Relaxed crystal structures

Ca3Cu6Ga5 (Immm), relaxed in r2SCAN:
{"group": "Immm", "cell": {"a": 4.234, "b": 8.972, "c": 12.456}, "sites": [["Ca", "2a", 0, 0, 0], ["Ca", "4i", 0, 0, 0.3074], ["Cu", "4h", 0, 0.2039, 0.5], ["Cu", "8l", 0, 0.2796, 0.1189], ["Ga", "2d", 0.5, 0, 0.5], ["Ga", "8l", 0, 0.3442, 0.3274]]}

HfIrCu (Pnma), relaxed in r2SCAN:
{"group": "Pnma", "cell": {"a": 6.638, "b": 3.674, "c": 7.947}, "sites": [["Hf", "4c", 0.0555, 0.25, 0.6843], ["Cu", "4c", 0.1165, 0.25, 0.066], ["Ir", "4c", 0.7314, 0.25, 0.1214]]}

Pt5Ag (P4/mmm), relaxed in r2SCAN:
{"group": "P4/mmm", "cell": {"a": 2.78, "c": 12.099}, "sites": [["Pt", "1a", 0, 0, 0], ["Pt", "2g", 0, 0, 0.3255], ["Pt", "2h", 0.5, 0.5, 0.1626], ["Ag", "1d", 0.5, 0.5, 0.5]]}

Pt5Ag (P-3m1), relaxed in r2SCAN:
{"group": "P-3m1", "cell": {"a": 2.778, "c": 13.951}, "sites": [["Ag", "1a", 0, 0, 0], ["Pt", "2d", "1/3", "2/3", 0.1705], ["Pt", "2d", "1/3", "2/3", 0.6636], ["Pt", "1b", 0, 0, 0.5]]}

NiRh2Zn3 (P-3m1), relaxed in r2SCAN:
{"group": "P-3m1", "cell": {"a": 4.165, "c": 10.204}, "sites": [["Ni", "2d", "1/3", "2/3", 0.1646], ["Rh", "1a", 0, 0, 0], ["Rh", "1b", 0, 0, 0.5], ["Rh", "2d", "1/3", "2/3", 0.6716], ["Zn", "2c", 0, 0, 0.2468], ["Zn", "2d", "1/3", "2/3", 0.4136], ["Zn", "2d", "1/3", "2/3", 0.918]]}

NiRh2Zn3 (P4/mmm), relaxed in r2SCAN:
{"group": "P4/mmm", "cell": {"a": 2.959, "c": 8.727}, "sites": [["Ni", "1a", 0, 0, 0], ["Rh", "2g", 0, 0, 0.3251], ["Zn", "2h", 0.5, 0.5, 0.156], ["Zn", "1d", 0.5, 0.5, 0.5]]}

La2Rh5Cu5 (Pmmm), relaxed in r2SCAN:
{"group": "Pmmm", "cell": {"a": 4.039, "b": 5.366, "c": 9.004}, "sites": [["La", "1a", 0, 0, 0], ["La", "1g", 0, 0.5, 0.5], ["Rh", "1d", 0.5, 0, 0.5], ["Rh", "4v", 0.5, 0.2523, 0.246], ["Cu", "1f", 0.5, 0.5, 0], ["Cu", "2q", 0, 0, 0.3326], ["Cu", "2r", 0, 0.5, 0.1635]]}

La2Rh5Cu5 (Cmmm), relaxed in r2SCAN:
{"group": "Cmmm", "cell": {"a": 4.998, "b": 8.985, "c": 8.677}, "sites": [["La", "4k", 0, 0, 0.2429], ["Rh", "8n", 0, 0.3373, 0.2549], ["Rh", "2b", 0.5, 0, 0], ["Cu", "4e", 0.25, 0.25, 0], ["Cu", "2c", 0.5, 0, 0.5], ["Cu", "4f", 0.25, 0.25, 0.5]]}

NiRh2Ga3 (P4/mmm), relaxed in r2SCAN:
{"group": "P4/mmm", "cell": {"a": 2.999, "c": 8.682}, "sites": [["Ni", "1a", 0, 0, 0], ["Rh", "2g", 0, 0, 0.3271], ["Ga", "2h", 0.5, 0.5, 0.1542], ["Ga", "1d", 0.5, 0.5, 0.5]]}
